Relaxed point defects in MgZn3TeS3 (Cm)

Each is one defect in a periodic cell, named by the atoms that it adds and removes. Nearby atoms may have rearranged, and its site needn't be the most stable one. Unless it was free, the lattice is the bulk crystal's, which may come from another functional.

Zn in place of one Te atom (Mg6S18Te5Zn19, charge -1, atomic moments summing to 0.5 μB), relaxed in r2SCAN+rVV10:
48
Lattice="3.9415 -7.9915 5.571 -3.9415 -7.9915 -5.571 7.966 3.9958 -5.6282" pbc="T T T"
Zn 2.106 -5.778 -8.372
Zn 6.016 -5.983 -8.292
Zn 6.011 -2.01 -8.309
S 0.081 -5.962 -7.166
S 4.003 -5.967 -6.983
S 3.998 -2.072 -7.006
Zn -0.651 -7.984 -6.159
Mg 7.78 -4.009 -5.778
Zn 4.123 -4.015 -5.681
Mg -3.492 -7.97 -5.579
Mg 3.487 -7.995 -5.648
S 6.229 -11.952 -4.26
Te 5.886 -8.007 -4.212
Te 2 -4.051 -4.216
S 5.939 -4.035 -4.185
Te 6.058 0.022 -4.204
S 1.534 -8 -4.077
Zn -1.335 -7.996 -3.877
Zn 6.035 -2.167 -2.79
Zn 1.975 -1.907 -2.782
Zn 5.981 -10.157 -2.749
Zn 1.954 -9.83 -2.698
Zn 1.947 -6.173 -2.685
Zn 9.997 -6.143 -2.7
Zn 5.981 -5.875 -2.736
Zn 9.988 -1.832 -2.699
S 4.018 -2.013 -1.586
S 0.096 -13.915 -1.386
S 3.98 -9.935 -1.446
S 3.981 -6.066 -1.446
S 7.989 -5.915 -1.449
S 0.089 -2.043 -1.364
S 7.977 -2.027 -1.437
S 0.059 -10.129 -1.321
S 0.054 -5.876 -1.319
Mg 3.675 -12.012 -0.155
Mg 7.754 -7.988 -0.163
Mg 3.776 -3.976 -0.158
Zn 4.105 -7.999 -0.095
Zn 8.278 -3.971 -0.11
Zn 0.125 -12.024 0.022
Zn 0.242 -3.964 -0.003
Te 6.083 -3.93 1.305
S 5.899 -7.984 1.414
S 1.91 -12.025 1.537
Te 2.034 -7.985 1.456
S 2.011 -3.952 1.525
Zn 5.932 -6.056 2.774

Zn in place of one Te atom (Mg6S18Te5Zn19, charge -3, atomic moments summing to 0.4 μB), relaxed in r2SCAN+rVV10:
48
Lattice="3.9415 -7.9915 5.571 -3.9415 -7.9915 -5.571 7.966 3.9958 -5.6282" pbc="T T T"
Zn 5.472 -1.993 -8.763
Zn 5.97 -6.007 -8.432
Zn 2.052 -5.798 -8.328
S 0.065 -6.009 -7.099
S 3.955 -5.985 -6.966
S 3.873 -2.016 -6.921
Zn -0.474 -8.04 -5.779
Mg 3.677 -8.02 -5.67
Zn 4.11 -4.019 -5.703
Mg -3.483 -7.89 -5.283
S 5.985 -4.041 -4.267
S 6.082 -11.96 -4.205
Te 6.009 -8.028 -4.203
Te 2.039 -4.016 -4.166
Te 6.081 0.027 -4.232
S 1.862 -8.023 -4.089
Zn -1.494 -7.964 -3.684
Zn 6.028 -5.86 -2.778
Zn 6.025 -2.177 -2.841
Zn 5.922 -10.171 -2.702
Zn 1.958 -9.842 -2.683
Zn 2.004 -6.19 -2.685
Zn 2.002 -1.865 -2.71
S 4.066 -2.003 -1.557
S 8.012 -5.894 -1.46
S 7.98 -2.064 -1.475
S 0.077 -14.005 -1.375
S 0.074 -10.241 -1.367
S 3.97 -9.956 -1.405
S 4.063 -6.063 -1.448
S 0.086 -5.824 -1.448
S 0.116 -1.922 -1.304
Mg -0.318 -8.002 -0.492
Mg 3.765 -3.978 -0.161
Mg 3.726 -12.044 -0.111
Zn 4.092 -7.997 -0.078
Mg 7.739 -7.935 -0.128
Zn 0.275 -3.98 -0.093
Zn 8.198 -3.971 -0.09
Zn 0.241 -12.074 -0.003
Te 1.926 -7.965 1.324
Te 6.042 -3.966 1.348
S 5.883 -7.972 1.438
S 1.975 -11.86 1.546
S 1.998 -4.034 1.498
Zn 5.933 -6.088 2.846
Zn 2.107 -10.002 2.935
Zn 2.049 -5.893 2.886
